Relaxed structures from a DFT study of an adlayer of Me-amd on Sc/Si-terminated ScSi(010) (axes c < a < b)

They can include metastable forms and reference structures, such as a clean host or a free molecule. Learned potentials proposed many of the starting structures, and made any amorphous part.

A slab (C4H9N2Sc44Si44), relaxed in rev-vdW-DF2 with the first 44 atoms held:
103
Lattice="13.552 0 0 -4.034 11.804 0 0 0 27.5" pbc="T T F"
Sc 0.741 0.536 6
Sc 8.998 1.61 6
Sc 3.703 2.683 6
Sc 11.96 3.756 6
Sc 6.666 4.829 6
Sc 1.371 5.902 6
Sc 9.628 6.975 6
Sc 4.334 8.048 6
Sc -0.961 9.121 6
Sc 7.296 10.194 6
Sc 2.001 11.267 6
Si 3.388 0 6.562
Si 11.645 1.073 6.562
Si 6.35 2.146 6.562
Si 1.056 3.219 6.562
Si 9.313 4.292 6.562
Si 4.018 5.365 6.562
Si -1.276 6.439 6.562
Si 6.981 7.512 6.562
Si 1.686 8.585 6.562
Si 9.943 9.658 6.562
Si 4.649 10.731 6.562
Si 10.164 0 8.182
Si 4.869 1.073 8.182
Si -0.425 2.146 8.182
Si 7.832 3.219 8.182
Si 2.537 4.292 8.182
Si 10.794 5.365 8.182
Si 5.5 6.439 8.182
Si 0.205 7.512 8.182
Si 8.462 8.585 8.182
Si 3.167 9.658 8.182
Si -2.127 10.731 8.182
Sc 7.517 0.536 8.744
Sc 2.222 1.61 8.744
Sc 10.479 2.683 8.744
Sc 5.184 3.756 8.744
Sc -0.11 4.829 8.744
Sc 8.147 5.902 8.744
Sc 2.852 6.975 8.744
Sc -2.442 8.048 8.744
Sc 5.815 9.121 8.744
Sc 0.52 10.194 8.744
Sc 8.777 11.267 8.744
Sc 10.166 0.002 10.938
Sc 4.867 1.071 10.938
Sc -0.427 2.143 10.939
Sc 7.835 3.217 10.931
Sc 2.541 4.295 10.947
Sc 10.798 5.366 10.939
Sc 5.5 6.438 10.948
Sc 0.201 7.511 10.939
Sc 8.459 8.582 10.947
Sc 3.164 9.66 10.931
Sc -2.125 10.733 10.939
Si 7.517 0.536 11.494
Si 2.226 1.615 11.493
Si 10.482 2.684 11.495
Si 5.188 3.758 11.505
Si -0.104 4.831 11.494
Si 8.145 5.901 11.505
Si 2.855 6.976 11.505
Si -2.449 8.046 11.494
Si 5.812 9.119 11.505
Si 0.518 10.192 11.495
Si 8.773 11.262 11.493
Si 6.684 4.805 13.121
Si 4.316 8.072 13.122
Si 0.741 0.536 13.164
Si 9.001 1.609 13.161
Si 3.709 2.685 13.163
Si 11.964 3.755 13.165
Si 1.375 5.905 13.164
Si 9.625 6.971 13.164
Si -0.965 9.122 13.165
Si 7.29 10.191 13.163
Si 1.999 11.268 13.161
Sc 3.389 0.003 13.568
Sc 11.645 1.069 13.568
Sc 6.358 2.141 13.565
Sc 1.054 3.216 13.561
Sc 9.318 4.285 13.565
Sc -1.276 6.438 13.567
Sc 1.682 8.591 13.565
Sc 9.945 9.661 13.561
Sc 4.641 10.736 13.565
Sc 4.063 5.397 13.725
Sc 6.936 7.479 13.727
H 2.867 4.535 15.848
N 4.566 5.76 15.805
N 6.44 7.117 15.812
H 8.134 8.347 15.823
C 5.503 6.437 16.476
C 3.558 5.029 16.56
C 7.458 7.853 16.551
H 3.98 4.224 17.189
H 2.929 5.681 17.195
H 8.103 7.206 17.173
H 7.044 8.664 17.178
C 5.471 6.412 17.988
H 5.538 5.375 18.354
H 4.515 6.815 18.356
H 6.282 6.986 18.443

A slab (C4H9N2Sc44Si44), relaxed in rev-vdW-DF2 with the first 44 atoms held:
103
Lattice="13.552 0 0 -4.034 11.804 0 0 0 27.5" pbc="T T F"
Sc 0.741 0.536 6
Sc 8.998 1.61 6
Sc 3.703 2.683 6
Sc 11.96 3.756 6
Sc 6.666 4.829 6
Sc 1.371 5.902 6
Sc 9.628 6.975 6
Sc 4.334 8.048 6
Sc -0.961 9.121 6
Sc 7.296 10.194 6
Sc 2.001 11.267 6
Si 3.388 0 6.562
Si 11.645 1.073 6.562
Si 6.35 2.146 6.562
Si 1.056 3.219 6.562
Si 9.313 4.292 6.562
Si 4.018 5.365 6.562
Si -1.276 6.439 6.562
Si 6.981 7.512 6.562
Si 1.686 8.585 6.562
Si 9.943 9.658 6.562
Si 4.649 10.731 6.562
Si 10.164 0 8.182
Si 4.869 1.073 8.182
Si -0.425 2.146 8.182
Si 7.832 3.219 8.182
Si 2.537 4.292 8.182
Si 10.794 5.365 8.182
Si 5.5 6.439 8.182
Si 0.205 7.512 8.182
Si 8.462 8.585 8.182
Si 3.167 9.658 8.182
Si -2.127 10.731 8.182
Sc 7.517 0.536 8.744
Sc 2.222 1.61 8.744
Sc 10.479 2.683 8.744
Sc 5.184 3.756 8.744
Sc -0.11 4.829 8.744
Sc 8.147 5.902 8.744
Sc 2.852 6.975 8.744
Sc -2.442 8.048 8.744
Sc 5.815 9.121 8.744
Sc 0.52 10.194 8.744
Sc 8.777 11.267 8.744
Sc 10.163 -0.001 10.937
Sc 4.881 1.072 10.939
Sc -0.423 2.147 10.937
Sc 7.84 3.217 10.944
Sc 2.542 4.3 10.938
Sc 10.794 5.365 10.945
Sc 5.494 6.431 10.938
Sc 0.196 7.513 10.944
Sc 8.459 8.584 10.937
Sc 3.155 9.658 10.939
Sc -2.127 10.731 10.937
Si 7.525 0.536 11.5
Si 2.227 1.611 11.472
Si 10.489 2.672 11.516
Si 5.189 3.753 11.493
Si -0.112 4.824 11.498
Si 8.149 5.907 11.498
Si 2.847 6.977 11.493
Si -2.453 8.059 11.516
Si 5.808 9.119 11.472
Si 0.51 10.195 11.5
Si 8.777 11.267 11.523
Si 0.774 0.56 13.104
Si 7.261 10.17 13.104
Si 9.015 1.602 13.171
Si 3.707 2.682 13.16
Si 11.965 3.737 13.169
Si 6.665 4.829 13.165
Si 1.371 5.902 13.165
Si 9.623 6.993 13.169
Si 4.329 8.049 13.16
Si -0.98 9.128 13.172
Si 2.001 11.267 13.168
Sc 3.388 0.006 13.568
Sc 6.36 2.146 13.567
Sc 1.063 3.217 13.566
Sc 9.311 4.306 13.563
Sc 4.018 5.365 13.565
Sc -1.275 6.425 13.563
Sc 6.973 7.513 13.566
Sc 1.676 8.585 13.567
Sc 4.648 10.725 13.567
Sc 11.698 1.001 13.742
Sc 9.889 9.729 13.745
N 12.128 0.402 15.791
H -2.874 8.61 15.849
N 9.455 10.319 15.799
H 10.896 2.104 15.871
C 8.773 11.263 16.457
C 11.402 1.405 16.567
C 10.18 9.303 16.56
H 10.607 0.974 17.204
H 12.059 2.025 17.203
H 9.524 8.674 17.188
H -2.566 9.72 17.19
C 8.746 11.294 17.97
H 13.16 0.454 18.34
H 7.712 11.202 18.337
H 9.338 10.497 18.426

A slab (C8H18N4Sc44Si44), relaxed in rev-vdW-DF2 with the first 44 atoms held:
118
Lattice="13.552 0 0 -4.034 11.804 0 0 0 27.5" pbc="T T F"
Sc 0.741 0.536 6
Sc 8.998 1.61 6
Sc 3.703 2.683 6
Sc 11.96 3.756 6
Sc 6.666 4.829 6
Sc 1.371 5.902 6
Sc 9.628 6.975 6
Sc 4.334 8.048 6
Sc -0.961 9.121 6
Sc 7.296 10.194 6
Sc 2.001 11.267 6
Si 3.388 0 6.562
Si 11.645 1.073 6.562
Si 6.35 2.146 6.562
Si 1.056 3.219 6.562
Si 9.313 4.292 6.562
Si 4.018 5.365 6.562
Si -1.276 6.439 6.562
Si 6.981 7.512 6.562
Si 1.686 8.585 6.562
Si 9.943 9.658 6.562
Si 4.649 10.731 6.562
Si 10.164 0 8.182
Si 4.869 1.073 8.182
Si -0.425 2.146 8.182
Si 7.832 3.219 8.182
Si 2.537 4.292 8.182
Si 10.794 5.365 8.182
Si 5.5 6.439 8.182
Si 0.205 7.512 8.182
Si 8.462 8.585 8.182
Si 3.167 9.658 8.182
Si -2.127 10.731 8.182
Sc 7.517 0.536 8.744
Sc 2.222 1.61 8.744
Sc 10.479 2.683 8.744
Sc 5.184 3.756 8.744
Sc -0.11 4.829 8.744
Sc 8.147 5.902 8.744
Sc 2.852 6.975 8.744
Sc -2.442 8.048 8.744
Sc 5.815 9.121 8.744
Sc 0.52 10.194 8.744
Sc 8.777 11.267 8.744
Sc 10.169 0.006 10.936
Sc 4.869 1.073 10.936
Sc -0.43 2.14 10.936
Sc 7.832 3.214 10.931
Sc 2.543 4.293 10.935
Sc 10.799 5.369 10.946
Sc 5.503 6.439 10.945
Sc 0.202 7.511 10.945
Sc 8.457 8.581 10.946
Sc 3.162 9.658 10.935
Sc -2.127 10.736 10.931
Si 7.512 0.531 11.493
Si 2.226 1.615 11.493
Si 10.485 2.69 11.493
Si 5.188 3.76 11.505
Si -0.104 4.832 11.498
Si 8.15 5.903 11.506
Si 2.852 6.975 11.507
Si -2.445 8.047 11.506
Si 5.809 9.118 11.499
Si 0.517 10.19 11.505
Si 8.772 11.26 11.493
Si 6.683 4.805 13.123
Si 1.392 5.88 13.107
Si 4.313 8.07 13.108
Si -0.978 9.145 13.124
Si 0.738 0.538 13.16
Si 9.001 1.609 13.16
Si 3.711 2.689 13.162
Si 11.969 3.759 13.165
Si 9.628 6.975 13.166
Si 7.288 10.191 13.165
Si 1.994 11.261 13.162
Sc 3.382 0.01 13.565
Sc 11.645 1.073 13.568
Sc 6.357 2.136 13.565
Sc 1.06 3.212 13.556
Sc 9.314 4.281 13.558
Sc 9.942 9.669 13.558
Sc 4.645 10.738 13.556
Sc 4.062 5.399 13.722
Sc -1.225 6.47 13.728
Sc 6.93 7.481 13.728
Sc 1.643 8.551 13.722
H 2.748 4.674 15.812
N 4.51 5.806 15.813
N -0.704 6.821 15.815
N 6.415 7.121 15.814
N 1.2 8.137 15.813
H 2.927 9.32 15.813
H 11.086 5.687 15.871
H 8.147 8.298 15.869
C 3.453 5.119 16.546
C 5.456 6.47 16.48
C 0.26 7.464 16.48
C 2.249 8.836 16.545
C -1.731 6.122 16.577
C 7.438 7.824 16.576
H 2.89 8.163 17.144
H 3.822 4.283 17.168
H -1.336 5.277 17.172
H 2.841 5.794 17.172
H -2.306 6.788 17.248
H 8.043 7.155 17.217
H 7.034 8.641 17.203
H 1.867 9.644 17.195
C 5.473 6.505 17.993
C 0.254 7.416 17.992
H 0.208 6.375 18.346
H 4.653 5.939 18.442
H 6.421 6.094 18.373
H 5.414 7.544 18.354
H -0.642 7.923 18.385
H 1.133 7.891 18.437

A slab (C8H18N4Sc44Si44), relaxed in rev-vdW-DF2 with the first 44 atoms held:
118
Lattice="13.552 0 0 -4.034 11.804 0 0 0 27.5" pbc="T T F"
Sc 0.741 0.536 6
Sc 8.998 1.61 6
Sc 3.703 2.683 6
Sc 11.96 3.756 6
Sc 6.666 4.829 6
Sc 1.371 5.902 6
Sc 9.628 6.975 6
Sc 4.334 8.048 6
Sc -0.961 9.121 6
Sc 7.296 10.194 6
Sc 2.001 11.267 6
Si 3.388 0 6.562
Si 11.645 1.073 6.562
Si 6.35 2.146 6.562
Si 1.056 3.219 6.562
Si 9.313 4.292 6.562
Si 4.018 5.365 6.562
Si -1.276 6.439 6.562
Si 6.981 7.512 6.562
Si 1.686 8.585 6.562
Si 9.943 9.658 6.562
Si 4.649 10.731 6.562
Si 10.164 0 8.182
Si 4.869 1.073 8.182
Si -0.425 2.146 8.182
Si 7.832 3.219 8.182
Si 2.537 4.292 8.182
Si 10.794 5.365 8.182
Si 5.5 6.439 8.182
Si 0.205 7.512 8.182
Si 8.462 8.585 8.182
Si 3.167 9.658 8.182
Si -2.127 10.731 8.182
Sc 7.517 0.536 8.744
Sc 2.222 1.61 8.744
Sc 10.479 2.683 8.744
Sc 5.184 3.756 8.744
Sc -0.11 4.829 8.744
Sc 8.147 5.902 8.744
Sc 2.852 6.975 8.744
Sc -2.442 8.048 8.744
Sc 5.815 9.121 8.744
Sc 0.52 10.194 8.744
Sc 8.777 11.267 8.744
Sc 10.171 0.004 10.938
Sc 4.871 1.074 10.943
Sc -0.43 2.143 10.937
Sc 7.827 3.215 10.946
Sc 2.537 4.292 10.923
Sc 10.799 5.37 10.946
Sc 5.505 6.441 10.937
Sc 0.203 7.51 10.943
Sc 8.456 8.58 10.938
Sc 3.168 9.654 10.934
Sc -2.127 10.734 10.935
Si 7.513 0.532 11.498
Si 2.224 1.609 11.504
Si 10.477 2.686 11.493
Si 5.184 3.753 11.506
Si -0.11 4.83 11.506
Si 8.15 5.898 11.493
Si 2.85 6.975 11.503
Si -2.438 8.052 11.498
Si 5.81 9.121 11.494
Si 0.52 10.194 11.506
Si 8.782 11.267 11.495
Si 3.688 2.701 13.12
Si 1.387 5.882 13.119
Si -0.975 9.148 13.107
Si 2.016 11.239 13.107
Si 0.745 0.539 13.163
Si 8.994 1.606 13.165
Si 11.963 3.762 13.166
Si 6.664 4.822 13.167
Si 9.633 6.978 13.165
Si 4.33 8.045 13.163
Si 7.296 10.194 13.165
Sc 11.647 1.077 13.567
Sc 1.058 3.22 13.562
Sc 9.313 4.292 13.554
Sc 4.016 5.363 13.562
Sc 6.98 7.507 13.567
Sc 9.938 9.659 13.556
Sc 4.655 10.729 13.556
Sc 3.431 0.028 13.721
Sc 6.304 2.102 13.728
Sc -1.229 6.482 13.728
Sc 1.644 8.555 13.72
N 3.958 0.318 15.814
N 5.807 1.71 15.813
N -0.723 6.862 15.813
N 1.127 8.253 15.813
H 2.765 9.556 15.814
H -1.718 10.824 15.814
H 7.466 2.989 15.867
H 11.167 5.586 15.867
C 4.892 1 16.479
C 0.2 7.561 16.479
C 2.118 9.031 16.547
C -1.06 11.334 16.547
C 6.803 2.453 16.574
C -1.712 6.11 16.574
H 2.312 0.14 17.187
H 7.461 1.805 17.183
H 6.363 3.227 17.23
H -1.267 5.324 17.213
H 11.191 6.75 17.2
H 2.792 8.411 17.166
H 1.675 9.825 17.176
H -0.611 10.527 17.154
C 4.942 0.992 17.992
C 0.17 7.543 17.992
H 5.923 0.635 18.342
H 4.168 0.364 18.441
H 4.822 2.015 18.382
H 0.301 6.513 18.362
H -0.807 7.888 18.363
H 0.948 8.166 18.442

A slab (C8H18N4Sc44Si44), relaxed in rev-vdW-DF2 with the first 44 atoms held:
118
Lattice="13.552 0 0 -4.034 11.804 0 0 0 27.5" pbc="T T F"
Sc 0.741 0.536 6
Sc 8.998 1.61 6
Sc 3.703 2.683 6
Sc 11.96 3.756 6
Sc 6.666 4.829 6
Sc 1.371 5.902 6
Sc 9.628 6.975 6
Sc 4.334 8.048 6
Sc -0.961 9.121 6
Sc 7.296 10.194 6
Sc 2.001 11.267 6
Si 3.388 0 6.562
Si 11.645 1.073 6.562
Si 6.35 2.146 6.562
Si 1.056 3.219 6.562
Si 9.313 4.292 6.562
Si 4.018 5.365 6.562
Si -1.276 6.439 6.562
Si 6.981 7.512 6.562
Si 1.686 8.585 6.562
Si 9.943 9.658 6.562
Si 4.649 10.731 6.562
Si 10.164 0 8.182
Si 4.869 1.073 8.182
Si -0.425 2.146 8.182
Si 7.832 3.219 8.182
Si 2.537 4.292 8.182
Si 10.794 5.365 8.182
Si 5.5 6.439 8.182
Si 0.205 7.512 8.182
Si 8.462 8.585 8.182
Si 3.167 9.658 8.182
Si -2.127 10.731 8.182
Sc 7.517 0.536 8.744
Sc 2.222 1.61 8.744
Sc 10.479 2.683 8.744
Sc 5.184 3.756 8.744
Sc -0.11 4.829 8.744
Sc 8.147 5.902 8.744
Sc 2.852 6.975 8.744
Sc -2.442 8.048 8.744
Sc 5.815 9.121 8.744
Sc 0.52 10.194 8.744
Sc 8.777 11.267 8.744
Sc 10.158 0.001 10.928
Sc 4.869 1.074 10.938
Sc -0.42 2.146 10.928
Sc 7.832 3.221 10.943
Sc 2.537 4.291 10.938
Sc 10.796 5.366 10.939
Sc 5.5 6.44 10.945
Sc 0.203 7.511 10.945
Sc 8.459 8.586 10.939
Sc 3.166 9.66 10.938
Sc -2.129 10.73 10.943
Si 7.518 0.541 11.493
Si 2.22 1.606 11.493
Si 10.481 2.686 11.502
Si 5.194 3.763 11.492
Si -0.112 4.831 11.504
Si 8.149 5.904 11.508
Si 2.852 6.976 11.493
Si -2.446 8.047 11.508
Si 5.815 9.121 11.504
Si 0.51 10.189 11.492
Si 8.774 11.265 11.502
Si 11.98 3.733 13.117
Si 9.627 6.976 13.078
Si 7.275 10.219 13.116
Si 0.737 0.531 13.159
Si 9.001 1.617 13.159
Si 3.705 2.682 13.163
Si 6.674 4.836 13.161
Si 1.368 5.899 13.164
Si 4.335 8.053 13.163
Si -0.971 9.116 13.161
Si 1.998 11.27 13.163
Sc 3.39 0 13.561
Sc 11.645 1.074 13.56
Sc 6.348 2.147 13.561
Sc 1.059 3.208 13.564
Sc 4.014 5.362 13.559
Sc 1.689 8.59 13.559
Sc 4.644 10.743 13.564
Sc 9.364 4.324 13.724
Sc -1.321 6.403 13.726
Sc 7.024 7.549 13.726
Sc 9.891 9.628 13.724
N 9.858 4.692 15.808
N -1.818 6.048 15.815
H 5.807 6.7 15.831
H -0.11 7.26 15.83
N 7.511 7.917 15.816
N 9.388 9.272 15.809
H 8.168 3.454 15.857
H -2.472 10.507 15.858
C 10.793 5.374 16.477
C 8.446 8.601 16.478
C 8.864 3.946 16.566
C -0.786 6.763 16.556
C 6.472 7.212 16.556
C -3.177 10.028 16.566
H 5.822 7.884 17.146
H 9.3 3.137 17.183
H 8.237 4.584 17.216
H -0.145 6.099 17.165
H 6.864 6.418 17.218
H -1.184 7.569 17.198
H -2.56 9.399 17.234
H -3.619 10.847 17.165
C 10.762 5.348 17.99
C 8.457 8.652 17.991
H 8.297 9.686 18.336
H 10.918 4.32 18.356
H 9.776 5.667 18.361
H -2.029 5.989 18.444
H 7.691 8.02 18.446
H 9.439 8.34 18.379

A slab (C8H18N4Sc44Si44), relaxed in rev-vdW-DF2 with the first 44 atoms held:
118
Lattice="13.552 0 0 -4.034 11.804 0 0 0 27.5" pbc="T T F"
Sc 0.741 0.536 6
Sc 8.998 1.61 6
Sc 3.703 2.683 6
Sc 11.96 3.756 6
Sc 6.666 4.829 6
Sc 1.371 5.902 6
Sc 9.628 6.975 6
Sc 4.334 8.048 6
Sc -0.961 9.121 6
Sc 7.296 10.194 6
Sc 2.001 11.267 6
Si 3.388 0 6.562
Si 11.645 1.073 6.562
Si 6.35 2.146 6.562
Si 1.056 3.219 6.562
Si 9.313 4.292 6.562
Si 4.018 5.365 6.562
Si -1.276 6.439 6.562
Si 6.981 7.512 6.562
Si 1.686 8.585 6.562
Si 9.943 9.658 6.562
Si 4.649 10.731 6.562
Si 10.164 0 8.182
Si 4.869 1.073 8.182
Si -0.425 2.146 8.182
Si 7.832 3.219 8.182
Si 2.537 4.292 8.182
Si 10.794 5.365 8.182
Si 5.5 6.439 8.182
Si 0.205 7.512 8.182
Si 8.462 8.585 8.182
Si 3.167 9.658 8.182
Si -2.127 10.731 8.182
Sc 7.517 0.536 8.744
Sc 2.222 1.61 8.744
Sc 10.479 2.683 8.744
Sc 5.184 3.756 8.744
Sc -0.11 4.829 8.744
Sc 8.147 5.902 8.744
Sc 2.852 6.975 8.744
Sc -2.442 8.048 8.744
Sc 5.815 9.121 8.744
Sc 0.52 10.194 8.744
Sc 8.777 11.267 8.744
Sc 10.159 0 10.928
Sc 4.869 1.073 10.938
Sc -0.42 2.146 10.928
Sc 7.833 3.221 10.944
Sc 2.538 4.29 10.938
Sc 10.797 5.365 10.939
Sc 5.5 6.439 10.945
Sc 0.204 7.511 10.945
Sc 8.46 8.585 10.939
Sc 3.166 9.66 10.938
Sc -2.128 10.729 10.943
Si 7.519 0.54 11.492
Si 2.22 1.606 11.492
Si 10.482 2.686 11.502
Si 5.194 3.762 11.492
Si -0.111 4.83 11.504
Si 8.149 5.903 11.508
Si 2.852 6.975 11.493
Si -2.445 8.047 11.509
Si 5.815 9.12 11.504
Si 0.51 10.188 11.492
Si 8.775 11.264 11.502
Si 11.98 3.732 13.116
Si 9.628 6.975 13.078
Si 7.276 10.218 13.116
Si 0.737 0.53 13.158
Si 9.001 1.616 13.159
Si 3.706 2.681 13.163
Si 6.675 4.835 13.161
Si 1.369 5.898 13.164
Si 4.336 8.052 13.164
Si -0.97 9.115 13.161
Si 1.999 11.269 13.163
Sc 3.39 0 13.561
Sc 11.645 1.073 13.56
Sc 6.348 2.147 13.561
Sc 1.06 3.208 13.563
Sc 4.015 5.361 13.559
Sc 1.689 8.589 13.559
Sc 4.645 10.742 13.563
Sc 9.365 4.323 13.726
Sc -1.32 6.402 13.725
Sc 7.025 7.548 13.724
Sc 9.892 9.627 13.726
H 8.169 3.443 15.832
N 9.858 4.679 15.816
N -1.82 6.039 15.809
N 7.523 7.912 15.809
N 9.398 9.271 15.816
H -2.483 10.533 15.833
H 5.802 6.719 15.855
H -0.125 7.27 15.857
C 10.795 5.36 16.478
C 8.459 8.591 16.478
C 8.858 3.922 16.557
C -0.8 6.75 16.566
C 6.494 7.214 16.565
C -3.163 10.04 16.557
H 9.287 3.1 17.159
H 8.222 4.55 17.207
H -0.159 6.081 17.171
H 6.893 6.412 17.214
H -1.212 7.535 17.228
H 5.873 7.889 17.184
H -2.515 9.419 17.203
H -3.603 10.852 17.164
C 10.834 5.376 17.991
C 8.415 8.589 17.991
H 7.517 9.122 18.344
H 10.005 4.828 18.447
H 11.777 4.933 18.352
H 10.811 6.411 18.365
H 8.342 7.561 18.374
H 9.29 9.063 18.444

A slab (C12H27N6Sc44Si44), relaxed in rev-vdW-DF2 with the first 44 atoms held:
133
Lattice="13.552 0 0 -4.034 11.804 0 0 0 27.5" pbc="T T F"
Sc 0.741 0.536 6
Sc 8.998 1.61 6
Sc 3.703 2.683 6
Sc 11.96 3.756 6
Sc 6.666 4.829 6
Sc 1.371 5.902 6
Sc 9.628 6.975 6
Sc 4.334 8.048 6
Sc -0.961 9.121 6
Sc 7.296 10.194 6
Sc 2.001 11.267 6
Si 3.388 0 6.562
Si 11.645 1.073 6.562
Si 6.35 2.146 6.562
Si 1.056 3.219 6.562
Si 9.313 4.292 6.562
Si 4.018 5.365 6.562
Si -1.276 6.439 6.562
Si 6.981 7.512 6.562
Si 1.686 8.585 6.562
Si 9.943 9.658 6.562
Si 4.649 10.731 6.562
Si 10.164 0 8.182
Si 4.869 1.073 8.182
Si -0.425 2.146 8.182
Si 7.832 3.219 8.182
Si 2.537 4.292 8.182
Si 10.794 5.365 8.182
Si 5.5 6.439 8.182
Si 0.205 7.512 8.182
Si 8.462 8.585 8.182
Si 3.167 9.658 8.182
Si -2.127 10.731 8.182
Sc 7.517 0.536 8.744
Sc 2.222 1.61 8.744
Sc 10.479 2.683 8.744
Sc 5.184 3.756 8.744
Sc -0.11 4.829 8.744
Sc 8.147 5.902 8.744
Sc 2.852 6.975 8.744
Sc -2.442 8.048 8.744
Sc 5.815 9.121 8.744
Sc 0.52 10.194 8.744
Sc 8.777 11.267 8.744
Sc 4.867 1.078 10.932
Sc -0.422 2.148 10.937
Sc 7.835 3.221 10.935
Sc 2.536 4.294 10.944
Sc 10.79 5.363 10.945
Sc 5.499 6.44 10.933
Sc 0.208 7.516 10.944
Sc 8.462 8.585 10.944
Sc 3.163 9.659 10.935
Sc -2.132 10.731 10.936
Sc 6.131 11.802 10.932
Si 7.516 0.538 11.503
Si 2.229 1.616 11.491
Si 10.475 2.681 11.498
Si 5.186 3.759 11.506
Si -0.108 4.835 11.492
Si 8.146 5.903 11.51
Si 2.852 6.977 11.51
Si -2.446 8.044 11.492
Si 5.811 9.122 11.507
Si 0.522 10.198 11.497
Si 8.769 11.264 11.491
Si 9.012 1.582 13.103
Si 6.666 4.828 13.075
Si 4.33 8.054 13.076
Si 1.984 11.299 13.102
Si 0.74 0.538 13.162
Si 3.711 2.693 13.156
Si 11.955 3.752 13.164
Si 1.378 5.914 13.163
Si 9.619 6.967 13.164
Si -0.958 9.128 13.163
Si 7.286 10.188 13.157
Sc 3.381 0.009 13.555
Sc 11.65 1.067 13.556
Sc 1.052 3.221 13.56
Sc -1.277 6.44 13.553
Sc 9.946 9.659 13.56
Sc 6.396 2.176 13.718
Sc 9.265 4.244 13.728
Sc 4.068 5.402 13.727
Sc 6.93 7.478 13.725
Sc 1.732 8.637 13.729
Sc 4.599 10.705 13.721
H 5.279 1.16 15.823
N 6.887 2.5 15.814
N 8.746 3.881 15.814
H 2.884 4.503 15.84
N 4.548 5.773 15.819
N 6.41 7.151 15.812
N 2.219 9.042 15.817
N 4.074 10.431 15.819
H 5.711 11.736 15.822
H 10.461 5.084 15.871
H 0.539 7.79 15.874
H 8.067 8.432 15.863
C 7.807 3.202 16.479
C 5.462 6.486 16.478
C 3.126 9.765 16.482
C 5.902 1.719 16.551
C 9.753 4.606 16.577
C 3.533 5.038 16.561
C 7.375 7.932 16.57
C 1.191 8.346 16.577
C 5.03 11.251 16.551
H 8.592 0.273 17.115
H 5.204 2.338 17.145
H 0.527 9.027 17.142
H 6.352 0.955 17.21
H 10.362 3.953 17.23
H 3.953 4.261 17.226
H 9.333 5.425 17.191
H 2.861 5.689 17.151
H 8.006 7.319 17.241
H 6.912 8.739 17.169
H 5.676 10.671 17.237
H 1.598 7.592 17.278
C 7.821 3.234 17.993
C 5.447 6.574 17.99
C 3.038 9.824 17.992
H 5.3 7.619 18.306
H 2.097 10.31 18.3
H 8.707 2.704 18.38
H 6.93 2.778 18.436
H 7.893 4.27 18.356
H 4.663 5.965 18.448
H 6.416 6.256 18.406
H 3.019 8.809 18.419
H 3.869 10.371 18.447

A slab (C12H27N6Sc44Si44), relaxed in rev-vdW-DF2 with the first 44 atoms held:
133
Lattice="13.552 0 0 -4.034 11.804 0 0 0 27.5" pbc="T T F"
Sc 0.741 0.536 6
Sc 8.998 1.61 6
Sc 3.703 2.683 6
Sc 11.96 3.756 6
Sc 6.666 4.829 6
Sc 1.371 5.902 6
Sc 9.628 6.975 6
Sc 4.334 8.048 6
Sc -0.961 9.121 6
Sc 7.296 10.194 6
Sc 2.001 11.267 6
Si 3.388 0 6.562
Si 11.645 1.073 6.562
Si 6.35 2.146 6.562
Si 1.056 3.219 6.562
Si 9.313 4.292 6.562
Si 4.018 5.365 6.562
Si -1.276 6.439 6.562
Si 6.981 7.512 6.562
Si 1.686 8.585 6.562
Si 9.943 9.658 6.562
Si 4.649 10.731 6.562
Si 10.164 0 8.182
Si 4.869 1.073 8.182
Si -0.425 2.146 8.182
Si 7.832 3.219 8.182
Si 2.537 4.292 8.182
Si 10.794 5.365 8.182
Si 5.5 6.439 8.182
Si 0.205 7.512 8.182
Si 8.462 8.585 8.182
Si 3.167 9.658 8.182
Si -2.127 10.731 8.182
Sc 7.517 0.536 8.744
Sc 2.222 1.61 8.744
Sc 10.479 2.683 8.744
Sc 5.184 3.756 8.744
Sc -0.11 4.829 8.744
Sc 8.147 5.902 8.744
Sc 2.852 6.975 8.744
Sc -2.442 8.048 8.744
Sc 5.815 9.121 8.744
Sc 0.52 10.194 8.744
Sc 8.777 11.267 8.744
Sc 10.173 0.007 10.937
Sc 4.869 1.073 10.941
Sc -0.435 2.14 10.937
Sc 7.828 3.213 10.935
Sc 2.539 4.295 10.926
Sc 10.802 5.372 10.945
Sc 5.504 6.441 10.941
Sc 0.2 7.51 10.941
Sc 8.454 8.579 10.945
Sc 3.165 9.656 10.927
Sc -2.124 10.738 10.935
Si 7.512 0.533 11.5
Si 2.226 1.614 11.499
Si 10.477 2.689 11.494
Si 5.184 3.757 11.507
Si -0.107 4.832 11.5
Si 8.147 5.899 11.5
Si 2.852 6.975 11.505
Si -2.443 8.052 11.5
Si 5.811 9.119 11.5
Si 0.52 10.194 11.508
Si 8.779 11.261 11.494
Si 3.689 2.71 13.11
Si 6.678 4.8 13.11
Si 1.391 5.884 13.107
Si 4.313 8.068 13.107
Si -0.975 9.152 13.111
Si 2.014 11.242 13.111
Si 0.745 0.54 13.164
Si 8.992 1.607 13.164
Si 11.964 3.763 13.167
Si 9.627 6.976 13.166
Si 7.291 10.188 13.167
Sc 11.645 1.073 13.568
Sc 1.054 3.218 13.553
Sc 9.315 4.287 13.55
Sc 9.941 9.665 13.551
Sc 4.65 10.733 13.554
Sc 3.434 0.041 13.724
Sc 6.303 2.106 13.726
Sc 4.059 5.397 13.716
Sc -1.225 6.482 13.731
Sc 6.928 7.469 13.731
Sc 1.645 8.554 13.715
N 3.962 0.358 15.815
N 5.759 1.82 15.821
H 7.336 3.198 15.829
H 2.794 4.58 15.805
N 4.523 5.76 15.814
N -0.72 6.863 15.823
N 6.415 7.096 15.822
N 1.175 8.195 15.813
H 2.906 9.371 15.801
H 11.107 5.675 15.889
H 8.131 8.297 15.887
H -1.612 10.742 15.862
C 4.849 1.102 16.483
C 3.478 5.05 16.542
C 5.463 6.431 16.484
C 0.231 7.531 16.483
C 2.218 8.908 16.538
C 6.697 2.658 16.558
C -1.739 6.161 16.591
C 7.427 7.809 16.59
C -1.007 11.341 16.572
H 2.314 0.128 17.178
H 7.381 2.084 17.21
H 6.203 3.446 17.157
H 3.862 4.225 17.172
H -1.329 5.354 17.228
H 2.845 5.713 17.16
H 11.202 6.833 17.225
H 8.041 7.145 17.228
H 2.848 8.248 17.165
H 7.01 8.617 17.221
H 1.833 9.739 17.159
H -0.507 10.609 17.234
C 4.795 1.108 17.996
C 5.475 6.462 17.997
C 0.209 7.516 17.997
H 3.786 1.38 18.344
H 5 0.098 18.389
H 5.513 1.798 18.447
H 4.665 5.878 18.443
H 6.431 6.072 18.381
H 0.265 6.482 18.372
H 5.392 7.499 18.36
H -0.74 7.934 18.37
H 1.03 8.086 18.441
